Relaxed structures from a DFT study of a Si dangling bond (backed by three Si, a model of the Pb1 centre) near the interface of SiO2 on Si(001)

They can include metastable forms and reference structures, such as a clean host or a free molecule. Learned potentials proposed many of the starting structures, and made any amorphous part.

A reaction's end (H7O86Si166, net moment 1 μB), relaxed in r2SCAN:
259
Lattice="12.1738 0 0 0 12.1738 0 -0.3008 0.1299 29.8115" pbc="T T T"
O 0.977 8.33 0.002
O 5.983 6.074 0.104
Si 9.38 11.253 0.111
O 3.793 1.442 0.226
Si 2.472 8.955 0.403
Si 2.255 0.936 0.544
O 10.444 10.098 0.479
Si 4.494 5.554 0.639
Si 11.738 7.68 0.633
Si 7.142 10.553 0.639
Si 5.294 1.929 0.691
Si 11.914 3.914 0.733
Si 7.472 6.618 0.674
Si 9.567 3.29 0.896
O 9.892 0.314 1.008
Si 2.333 10.989 1.679
Si 3.529 7.344 1.824
Si 6.118 0.077 1.907
Si 7.221 8.582 1.945
Si 10.923 9.436 1.925
Si 1.115 2.44 1.956
Si 8.423 4.97 2.04
Si 12.111 5.873 1.985
Si 4.835 3.739 2.073
Si 9.668 1.399 2.218
Si 4.183 11.563 3.143
Si 5.335 8.011 3.245
Si 0.527 10.422 3.166
Si 2.928 3.144 3.314
Si 1.775 6.645 3.26
Si 9.056 9.096 3.336
Si 7.806 0.69 3.426
Si 6.652 4.29 3.416
Si 10.258 5.56 3.39
Si 11.584 1.787 3.455
Si 1.134 8.553 4.545
Si 3.554 1.223 4.561
Si 6 6.183 4.648
Si 4.76 9.809 4.63
Si 10.882 3.684 4.699
Si 2.373 4.92 4.724
Si 8.448 10.967 4.668
Si -0.041 12.113 4.725
Si 7.211 2.482 4.787
Si 9.663 7.347 4.766
Si 1.787 0.613 6.019
Si 5.338 1.837 6.022
Si 0.528 4.31 6.05
Si 4.208 5.532 6.043
Si 11.532 7.975 6.024
Si 2.938 9.161 5.975
Si 6.602 10.373 6.013
Si 10.267 11.561 6.048
Si 9.069 3.075 6.081
Si 7.809 6.741 6.064
Si 9.675 1.232 7.401
Si 1.149 2.458 7.371
Si 4.782 3.679 7.385
Si 8.433 4.906 7.417
Si -0.066 6.139 7.396
Si 3.573 7.358 7.382
Si 7.21 8.564 7.413
Si 10.884 9.76 7.421
Si 2.363 10.97 7.384
Si 5.991 12.198 7.382
Si 7.827 0.642 8.738
Si 11.5 1.861 8.747
Si 2.961 3.082 8.744
Si 6.604 4.276 8.762
Si 10.275 5.525 8.752
Si 1.759 6.73 8.753
Si 5.393 7.943 8.772
Si 9.047 9.149 8.777
Si 0.535 10.398 8.761
Si 4.177 11.577 8.752
Si -0.071 0.057 10.122
Si 3.565 1.249 10.097
Si 7.236 2.462 10.119
Si 10.901 3.696 10.111
Si 2.376 4.902 10.117
Si 5.99 6.097 10.137
Si 9.64 7.308 10.14
Si 1.126 8.553 10.098
Si 4.788 9.769 10.122
Si 8.438 11.001 10.106
Si 2.951 9.141 11.449
Si 1.75 0.664 11.488
Si 5.395 1.849 11.452
Si 9.065 3.107 11.472
Si 0.57 4.281 11.478
Si 4.173 5.499 11.526
Si 7.818 6.682 11.514
Si 11.482 7.93 11.464
Si 6.613 10.399 11.469
Si 10.262 11.63 11.462
Si 9.682 1.301 12.828
Si -0.031 6.105 12.818
Si 7.19 8.552 12.796
Si 10.834 9.77 12.775
Si 2.335 10.964 12.776
Si 5.998 12.227 12.835
Si 1.189 2.487 12.898
Si 4.81 3.641 12.856
Si 8.448 4.868 12.925
Si 3.534 7.351 12.862
Si 8.992 9.2 14.129
Si 0.502 10.328 14.098
Si 4.143 11.555 14.141
Si 7.831 0.751 14.168
Si 11.498 1.906 14.219
Si 10.358 5.515 14.195
Si 5.375 7.982 14.176
Si 3.053 3.015 14.294
Si 6.581 4.229 14.288
Si 1.739 6.7 14.26
Si 9.723 7.405 15.447
Si 8.371 11.069 15.446
Si -0.098 12.157 15.427
Si 5.979 6.167 15.501
Si 3.593 1.105 15.638
Si 10.927 3.715 15.646
Si 2.508 4.894 15.611
Si 1.052 8.55 15.57
Si 4.776 9.786 15.563
Si 7.154 2.395 15.757
Si 7.946 6.594 16.664
Si 10.282 11.444 16.732
Si 1.776 0.109 16.818
Si 2.831 9.359 16.832
Si 6.444 10.931 16.791
Si 8.894 3.556 16.899
Si 0.686 4.327 16.937
Si 11.253 8.467 16.901
Si 5.542 1.053 17.009
Si 4.308 5.577 17.03
O 8.295 5.067 17.145
O 10.735 9.963 17.27
O 2.324 10.828 17.337
O 0.406 5.788 17.604
H 4.798 4.353 17.734
H 10.036 0.159 17.899
O 7.847 7.626 17.925
O 1.261 0.772 18.214
O 1.042 3.36 18.207
O 3.067 8.429 18.177
O 6.892 10.164 18.187
O 9.239 3.105 18.438
O 11.352 7.85 18.411
Si 4.143 7.306 18.667
Si 11.718 6.348 18.849
Si 7.03 8.68 18.828
O 10.378 5.472 18.993
O 5.536 8.083 18.977
Si 1.586 2.101 19.059
Si 4.612 1.355 19.209
O 3.198 2.195 19.247
Si 9.675 4.154 19.605
O 4.338 12.027 19.808
O 3.713 6.723 20.145
O 5.622 2.15 20.2
O 0.429 6.326 20.181
O 7.834 8.816 20.22
O 8.402 4.647 20.441
O 0.792 1.987 20.466
O 10.766 3.426 20.51
H 2.142 11.011 20.583
O 6.066 5.725 20.801
O 10.593 0.879 21.14
O 8.004 1.482 21.072
H 2.412 7.959 21.107
O 8.717 11.153 21.122
Si 3.47 11.397 21.052
Si 11.54 2.203 21.196
Si 4.704 6.363 21.401
Si 6.556 2.039 21.515
Si 7.269 4.933 21.532
Si 8.127 9.706 21.539
Si 9.11 0.449 21.646
Si 0.545 6.932 21.671
O 4.216 10.106 21.682
O 1.728 8.024 21.781
O 6.733 3.525 22.131
O 11.325 7.643 22.058
O 3.351 0.36 22.202
O 5.069 7.708 22.206
O 4.001 5.251 22.335
O 6.73 9.83 22.331
O 9.209 9.044 22.519
O 5.869 1.078 22.636
O 0.778 5.661 22.645
Si 5.241 9.267 22.595
O 11.774 2.651 22.733
O 7.777 5.853 22.766
Si 4.342 1.141 23.206
O 3.906 2.69 23.169
O 9.967 4.579 23.203
Si 10.4 8.239 23.225
O 9.019 0.538 23.262
Si 3.876 4.235 23.59
Si 10.993 3.514 23.859
Si 8.954 5.659 23.861
O 9.741 7.044 24.109
Si 1.073 5.298 24.184
O 11.298 9.15 24.226
O 4.983 9.436 24.194
O 2.454 4.493 24.299
O 11.29 0.241 24.458
Si 9.839 0.936 24.588
O 4.248 0.455 24.678
O -0.098 4.321 24.747
O 5.044 4.514 24.684
O 10.083 2.525 24.753
O 1.693 12.011 24.945
O 1.135 6.663 25.031
O 4.808 7.056 25.131
O 8.383 5.118 25.264
Si 5.437 8.511 25.45
O 7.065 8.496 25.601
Si 0.219 12.166 25.599
Si 3.082 12.278 25.748
Si 11.184 9.383 25.835
O 9.056 0.441 25.889
Si 4.945 5.624 25.861
O 9.59 9.434 26.093
O -0.237 10.757 26.296
Si 1.117 7.372 26.48
O 2.267 8.509 26.501
O 0.313 1.324 26.56
O 11.866 8.14 26.64
Si 8.075 9.267 26.617
O 2.91 1.389 26.73
Si 7.749 5.078 26.742
O 3.293 10.995 26.703
O 3.672 5.261 26.768
O 6.279 5.748 26.755
O 7.453 10.751 26.82
O 4.823 8.98 26.878
O 7.461 3.554 27.179
Si 3.323 9.477 27.248
Si 8.278 12.095 27.183
Si 1.558 1.927 27.455
O 1.754 3.548 27.615
O 1.377 6.203 27.594
O 7.276 1.038 27.76
Si 2.476 5.007 27.814
O 8.735 5.875 27.757
O 8.176 8.471 28.019
Si 7.285 2.521 28.401
O 9.33 11.728 28.356
H 4.908 11.985 28.721
Si 8.744 7.152 28.789
O 3.021 9.389 28.839
O 1.266 1.21 28.882
H -0.157 4.279 29.136
O 5.889 2.623 29.233
H 6.069 10.433 29.2
O 8.559 2.804 29.349
O 3.163 5.158 29.277
O 10.274 7.424 29.322

A reaction's end (H7O86Si166, net moment 1 μB), relaxed in r2SCAN:
259
Lattice="12.1738 0 0 0 12.1738 0 -0.3008 0.1299 29.8115" pbc="T T T"
O 0.963 8.317 0.005
O 6.013 5.979 0.135
Si 9.436 11.281 0.13
O 3.819 1.389 0.214
Si 2.456 8.953 0.386
Si 2.268 0.927 0.539
O 10.483 10.104 0.475
Si 4.497 5.524 0.649
Si 11.73 7.666 0.642
Si 5.294 1.926 0.705
Si 11.925 3.91 0.74
Si 7.483 6.594 0.687
Si 7.236 10.597 0.744
Si 9.576 3.295 0.902
O 9.989 0.346 0.999
Si 2.333 10.98 1.677
Si 3.542 7.344 1.802
Si 6.123 0.086 1.929
Si 7.242 8.575 1.949
Si 10.933 9.431 1.929
Si 1.129 2.434 1.957
Si 12.121 5.865 1.995
Si 4.827 3.725 2.094
Si 8.442 4.966 2.061
Si 9.699 1.406 2.22
Si 4.185 11.556 3.147
Si 5.343 8.012 3.235
Si 0.536 10.415 3.172
Si 2.927 3.134 3.333
Si 1.793 6.645 3.255
Si 9.069 9.097 3.341
Si 7.834 0.688 3.427
Si 6.66 4.283 3.419
Si 10.275 5.555 3.408
Si 11.603 1.793 3.469
Si 1.149 8.548 4.548
Si 3.561 1.214 4.571
Si 6.011 6.183 4.644
Si 4.77 9.803 4.631
Si 10.9 3.684 4.715
Si 2.383 4.923 4.728
Si 8.459 10.963 4.673
Si -0.032 12.109 4.729
Si 7.231 2.481 4.792
Si 9.682 7.347 4.775
Si 1.796 0.606 6.027
Si 5.354 1.832 6.022
Si 4.221 5.532 6.044
Si 11.549 7.973 6.032
Si 2.95 9.156 5.979
Si 6.611 10.371 6.015
Si 9.083 3.076 6.091
Si 0.544 4.313 6.062
Si 7.82 6.741 6.063
Si 10.276 11.559 6.053
Si 9.685 1.23 7.407
Si 1.162 2.456 7.376
Si 4.795 3.676 7.384
Si 8.444 4.908 7.421
Si -0.054 6.139 7.407
Si 3.584 7.355 7.386
Si 7.22 8.562 7.415
Si 10.896 9.759 7.426
Si 2.373 10.964 7.39
Si 6.001 12.195 7.385
Si 7.837 0.639 8.741
Si 2.975 3.079 8.746
Si 11.51 1.86 8.751
Si 6.614 4.274 8.764
Si 10.284 5.526 8.758
Si 1.772 6.729 8.76
Si 5.404 7.941 8.775
Si 9.057 9.147 8.778
Si 0.545 10.396 8.767
Si 4.187 11.574 8.755
Si -0.062 0.055 10.126
Si 3.575 1.246 10.1
Si 7.245 2.46 10.121
Si 10.91 3.695 10.114
Si 2.388 4.899 10.12
Si 5.999 6.095 10.14
Si 9.649 7.308 10.144
Si 1.136 8.551 10.104
Si 4.797 9.767 10.126
Si 8.447 10.998 10.109
Si 1.758 0.663 11.491
Si 5.404 1.847 11.454
Si 9.074 3.104 11.474
Si 0.58 4.279 11.479
Si 4.182 5.497 11.53
Si 7.826 6.681 11.516
Si 11.49 7.928 11.468
Si 2.96 9.14 11.453
Si 6.622 10.397 11.471
Si 10.27 11.628 11.464
Si 9.689 1.299 12.831
Si -0.023 6.103 12.819
Si 7.197 8.55 12.799
Si 10.84 9.769 12.778
Si 2.342 10.963 12.779
Si 6.005 12.225 12.838
Si 1.196 2.485 12.9
Si 4.816 3.638 12.858
Si 8.455 4.866 12.926
Si 3.541 7.349 12.865
Si 8.998 9.2 14.132
Si 0.508 10.327 14.101
Si 4.149 11.555 14.143
Si 7.838 0.748 14.171
Si 11.505 1.905 14.222
Si 10.365 5.513 14.195
Si 5.382 7.981 14.177
Si 3.058 3.013 14.296
Si 6.588 4.226 14.287
Si 1.745 6.697 14.263
Si 9.729 7.402 15.447
Si -0.093 12.156 15.43
Si 5.983 6.163 15.499
Si 8.375 11.067 15.451
Si 3.596 1.103 15.64
Si 10.931 3.715 15.647
Si 2.511 4.89 15.615
Si 1.057 8.547 15.571
Si 4.781 9.785 15.564
Si 7.16 2.394 15.758
Si 7.95 6.589 16.659
Si 10.287 11.442 16.735
Si 1.779 0.108 16.822
Si 2.836 9.358 16.832
Si 6.446 10.93 16.795
Si 8.898 3.554 16.9
Si 0.687 4.327 16.942
Si 11.257 8.465 16.902
Si 5.545 1.055 17.009
Si 4.313 5.573 17.027
O 8.3 5.065 17.146
O 10.74 9.961 17.271
O 2.328 10.826 17.338
O 0.411 5.787 17.612
H 4.804 4.351 17.733
H 10.043 0.156 17.903
O 7.848 7.626 17.915
O 1.263 0.768 18.22
O 1.032 3.356 18.211
O 3.071 8.427 18.176
O 6.888 10.161 18.192
O 9.242 3.102 18.439
O 11.352 7.848 18.413
Si 4.144 7.3 18.663
Si 7.031 8.673 18.825
Si 11.718 6.347 18.855
O 10.379 5.468 18.996
O 5.539 8.072 18.979
Si 1.58 2.099 19.064
Si 4.607 1.362 19.204
O 3.192 2.201 19.248
Si 9.674 4.152 19.608
O 4.331 12.031 19.793
O 3.706 6.709 20.135
O 5.615 2.153 20.199
O 0.424 6.329 20.19
O 7.843 8.802 20.212
O 8.398 4.646 20.439
O 0.785 1.984 20.471
O 10.761 3.423 20.518
H 2.126 11.021 20.56
O 6.054 5.703 20.8
Si 3.456 11.397 21.03
O 10.584 0.873 21.141
O 7.992 1.463 21.064
H 2.394 7.961 21.117
O 8.727 11.139 21.115
Si 11.531 2.197 21.201
Si 4.694 6.352 21.392
Si 6.55 2.031 21.513
Si 7.264 4.924 21.531
Si 8.123 9.698 21.53
Si 9.102 0.438 21.644
O 4.196 10.095 21.645
Si 0.531 6.925 21.684
O 1.725 8.005 21.808
O 6.739 3.514 22.134
O 11.313 7.645 22.065
O 3.341 0.354 22.187
O 5.069 7.704 22.182
O 3.984 5.254 22.337
O 6.713 9.84 22.296
O 9.184 9.031 22.53
O 5.854 1.074 22.632
Si 5.229 9.266 22.559
O 11.757 2.634 22.742
O 0.745 5.649 22.656
O 7.768 5.848 22.765
Si 4.325 1.141 23.193
O 3.889 2.691 23.155
O 9.954 4.568 23.209
Si 10.383 8.233 23.233
O 8.997 0.527 23.259
Si 3.857 4.233 23.588
Si 10.971 3.495 23.866
Si 8.941 5.65 23.864
O 9.73 7.034 24.115
Si 1.046 5.282 24.192
O 11.276 9.149 24.233
O 4.966 9.44 24.154
O 2.435 4.489 24.299
O 11.25 0.231 24.479
Si 9.798 0.925 24.597
O 4.222 0.46 24.666
O 5.023 4.509 24.685
O 10.049 2.513 24.757
O -0.117 4.296 24.758
O 1.659 12.035 24.933
O 1.093 6.644 25.044
O 4.81 7.056 25.109
O 8.365 5.109 25.265
Si 5.41 8.525 25.418
O 7.035 8.523 25.602
Si 0.192 12.17 25.609
Si 3.049 0.131 25.733
Si 11.158 9.388 25.841
O 9 0.429 25.889
Si 4.934 5.63 25.852
O 9.562 9.461 26.09
O -0.247 10.753 26.304
Si 1.079 7.376 26.481
O 2.208 8.535 26.461
O 0.289 1.327 26.573
O 11.823 8.134 26.647
Si 8.054 9.267 26.629
O 2.887 1.426 26.703
Si 7.733 5.066 26.744
O 3.243 11.034 26.706
O 3.656 5.287 26.761
O 6.266 5.747 26.752
O 4.754 9.012 26.814
O 7.429 10.742 26.89
O 7.439 3.544 27.182
Si 3.262 9.503 27.211
Si 8.261 12.091 27.212
Si 1.54 1.946 27.45
O 1.734 3.569 27.608
O 1.373 6.228 27.609
O 7.263 1.034 27.795
Si 2.467 5.022 27.813
O 8.727 5.849 27.763
O 8.179 8.439 28.007
Si 7.279 2.524 28.417
O 9.343 11.747 28.366
Si 8.74 7.129 28.791
O 2.954 9.409 28.799
O 1.276 1.227 28.881
H -0.147 4.283 29.144
H 5.348 8.233 29.064
O 5.887 2.629 29.254
O 3.168 5.147 29.273
O 10.266 7.404 29.332
H 5.57 8.91 29.277
O 8.557 2.816 29.356

A reaction's end (H7O86Si166, net moment 1 μB), relaxed in r2SCAN:
259
Lattice="12.1738 0 0 0 12.1738 0 -0.3008 0.1299 29.8115" pbc="T T T"
O 0.976 8.315 0.013
O 5.981 5.99 0.07
Si 9.47 11.338 0.101
O 3.815 1.386 0.224
Si 2.472 8.941 0.413
O 10.47 10.12 0.447
Si 2.262 0.923 0.545
Si 4.486 5.536 0.637
Si 7.447 6.589 0.645
Si 11.731 7.673 0.635
Si 7.221 10.71 0.586
Si 5.29 1.931 0.706
Si 11.912 3.914 0.735
H 5.748 8.769 0.821
Si 9.561 3.298 0.902
O 10.045 0.353 1.022
Si 2.321 10.977 1.681
Si 3.53 7.329 1.837
Si 7.011 8.609 1.757
Si 6.128 0.101 1.938
Si 10.898 9.438 1.901
Si 1.118 2.438 1.954
Si 8.411 4.975 2.043
Si 12.099 5.869 1.993
Si 4.82 3.737 2.085
Si 9.705 1.418 2.229
Si 4.179 11.548 3.144
Si 0.508 10.412 3.166
Si 2.92 3.136 3.325
Si 1.767 6.631 3.261
Si 5.313 7.972 3.295
Si 8.998 9.116 3.283
Si 7.831 0.701 3.427
Si 6.646 4.286 3.42
Si 10.243 5.564 3.392
Si 11.599 1.81 3.48
Si 1.123 8.544 4.542
Si 3.551 1.211 4.564
Si 4.749 9.798 4.639
Si 10.878 3.7 4.714
Si 2.364 4.914 4.732
Si 5.998 6.162 4.681
Si 9.627 7.37 4.732
Si 8.432 10.963 4.659
Si -0.049 12.11 4.724
Si 7.217 2.484 4.79
Si 1.781 0.605 6.022
Si 5.339 1.832 6.02
Si 11.508 7.979 6.008
Si 2.923 9.155 5.979
Si 6.593 10.371 6.014
Si 10.257 11.554 6.042
Si 9.067 3.078 6.09
Si 0.523 4.314 6.064
Si 4.195 5.52 6.059
Si 7.809 6.74 6.072
Si 9.666 1.227 7.4
Si 1.142 2.453 7.374
Si 4.776 3.668 7.391
Si 8.433 4.908 7.425
Si 12.092 6.147 7.394
Si 3.563 7.354 7.387
Si 7.203 8.563 7.415
Si 10.874 9.758 7.419
Si 2.354 10.964 7.389
Si 5.985 12.195 7.384
Si 7.821 0.639 8.74
Si 11.492 1.855 8.748
Si 2.954 3.074 8.748
Si 6.599 4.274 8.764
Si 10.271 5.525 8.76
Si 1.746 6.732 8.754
Si 5.385 7.941 8.774
Si 9.04 9.147 8.778
Si 0.525 10.394 8.763
Si 4.17 11.573 8.754
Si -0.079 0.053 10.124
Si 3.559 1.244 10.101
Si 7.231 2.46 10.12
Si 10.897 3.692 10.113
Si 2.368 4.9 10.115
Si 5.983 6.095 10.139
Si 9.634 7.308 10.143
Si 1.119 8.552 10.102
Si 4.782 9.767 10.125
Si 8.432 10.999 10.108
Si 1.743 0.66 11.49
Si 5.39 1.846 11.453
Si 9.06 3.104 11.473
Si 0.566 4.277 11.479
Si 4.165 5.497 11.525
Si 7.811 6.68 11.516
Si 11.475 7.928 11.467
Si 2.945 9.14 11.451
Si 6.607 10.397 11.471
Si 10.255 11.627 11.464
Si 9.678 1.299 12.83
Si -0.036 6.102 12.818
Si 7.185 8.55 12.799
Si 10.829 9.768 12.779
Si 2.33 10.962 12.78
Si 5.993 12.225 12.837
Si 1.185 2.484 12.9
Si 4.804 3.639 12.856
Si 8.443 4.866 12.926
Si 3.529 7.349 12.862
Si 8.987 9.197 14.131
Si 0.497 10.325 14.101
Si 4.139 11.553 14.143
Si 7.827 0.749 14.17
Si 11.494 1.904 14.22
Si 10.353 5.513 14.196
Si 5.37 7.979 14.177
Si 3.049 3.012 14.295
Si 6.576 4.227 14.288
Si 1.734 6.697 14.26
Si 9.72 7.402 15.449
Si 8.367 11.067 15.447
Si -0.101 12.155 15.429
Si 5.975 6.165 15.503
Si 3.59 1.103 15.639
Si 10.923 3.713 15.646
Si 2.505 4.892 15.611
Si 1.049 8.547 15.571
Si 4.772 9.783 15.564
Si 7.151 2.393 15.758
Si 7.942 6.591 16.665
Si 10.278 11.442 16.733
Si 1.774 0.106 16.818
Si 2.828 9.355 16.834
Si 6.441 10.928 16.791
Si 8.89 3.554 16.899
Si 0.683 4.326 16.936
Si 11.25 8.466 16.902
Si 5.54 1.05 17.009
Si 4.304 5.574 17.031
O 8.29 5.064 17.146
O 10.731 9.962 17.27
O 2.32 10.824 17.338
O 0.403 5.787 17.602
H 4.794 4.349 17.734
H 10.033 0.157 17.9
O 7.845 7.623 17.926
O 1.26 0.77 18.214
O 1.041 3.358 18.204
O 3.063 8.425 18.179
O 6.89 10.162 18.188
O 9.238 3.103 18.438
O 11.351 7.85 18.412
Si 4.141 7.303 18.669
Si 11.716 6.347 18.849
Si 7.028 8.678 18.829
O 10.375 5.473 18.991
O 5.533 8.081 18.977
Si 1.587 2.1 19.055
Si 4.611 1.352 19.21
O 3.199 2.195 19.242
Si 9.675 4.154 19.604
O 4.336 12.026 19.811
O 3.714 6.72 20.149
O 5.621 2.148 20.2
O 0.43 6.322 20.179
O 7.832 8.815 20.221
O 8.403 4.644 20.443
O 0.797 1.986 20.464
O 10.771 3.427 20.505
H 2.143 11.011 20.591
O 6.07 5.727 20.804
O 10.595 0.879 21.127
O 8.004 1.48 21.065
H 2.409 7.971 21.104
O 8.717 11.152 21.123
Si 3.471 11.397 21.058
Si 11.542 2.203 21.19
Si 4.705 6.361 21.404
Si 6.557 2.036 21.514
Si 7.27 4.931 21.533
Si 8.129 9.704 21.541
Si 9.113 0.449 21.638
Si 0.549 6.928 21.669
O 4.221 10.109 21.689
O 1.722 8.031 21.775
O 6.733 3.522 22.13
O 11.325 7.624 22.065
O 3.354 0.362 22.207
O 5.065 7.707 22.212
O 4.007 5.246 22.337
O 6.734 9.823 22.338
O 9.216 9.04 22.514
O 5.873 1.073 22.636
O 0.802 5.657 22.639
Si 5.243 9.266 22.602
O 11.78 2.65 22.726
O 7.779 5.847 22.77
Si 4.348 1.137 23.213
O 3.916 2.688 23.183
O 9.979 4.583 23.197
Si 10.4 8.232 23.227
O 9.031 0.548 23.253
Si 3.887 4.234 23.596
Si 11.005 3.518 23.852
Si 8.959 5.652 23.862
O 9.735 7.043 24.116
Si 1.088 5.301 24.18
O 11.302 9.144 24.223
O 4.983 9.437 24.201
O 2.467 4.495 24.309
O 11.297 0.241 24.457
Si 9.849 0.944 24.579
O 4.256 0.448 24.683
O 10.098 2.531 24.749
O -0.086 4.327 24.74
O 5.056 4.52 24.688
O 1.15 6.67 25.02
O 1.702 12.001 24.954
O 4.811 7.061 25.146
O 8.393 5.095 25.26
Si 5.441 8.516 25.46
O 7.068 8.512 25.605
Si 0.225 12.162 25.599
Si 11.193 9.377 25.833
Si 3.091 12.276 25.757
O 9.049 0.455 25.871
Si 4.956 5.626 25.869
O 9.601 9.424 26.097
O -0.233 10.753 26.294
Si 1.13 7.375 26.472
O 2.277 8.517 26.497
O 0.318 1.319 26.561
O 11.878 8.137 26.636
Si 8.088 9.265 26.625
O 2.915 1.394 26.728
Si 7.759 5.067 26.739
O 6.297 5.753 26.75
O 3.306 11.005 26.728
O 3.692 5.252 26.785
O 7.493 10.755 26.848
O 4.829 8.987 26.889
O 7.458 3.55 27.192
Si 8.304 12.113 27.184
Si 3.328 9.481 27.259
Si 1.561 1.927 27.453
O 1.751 3.547 27.606
O 1.389 6.204 27.582
O 8.754 5.863 27.746
O 7.277 1.034 27.763
Si 2.478 5.003 27.812
O 8.179 8.457 28.02
O 9.396 11.806 28.34
Si 7.281 2.514 28.41
Si 8.745 7.135 28.784
O 3.014 9.382 28.845
O 1.275 1.214 28.883
H -0.156 4.285 29.14
H 6.172 10.68 29.126
O 5.885 2.607 29.242
O 3.138 5.143 29.288
O 10.272 7.412 29.322
O 8.553 2.786 29.365
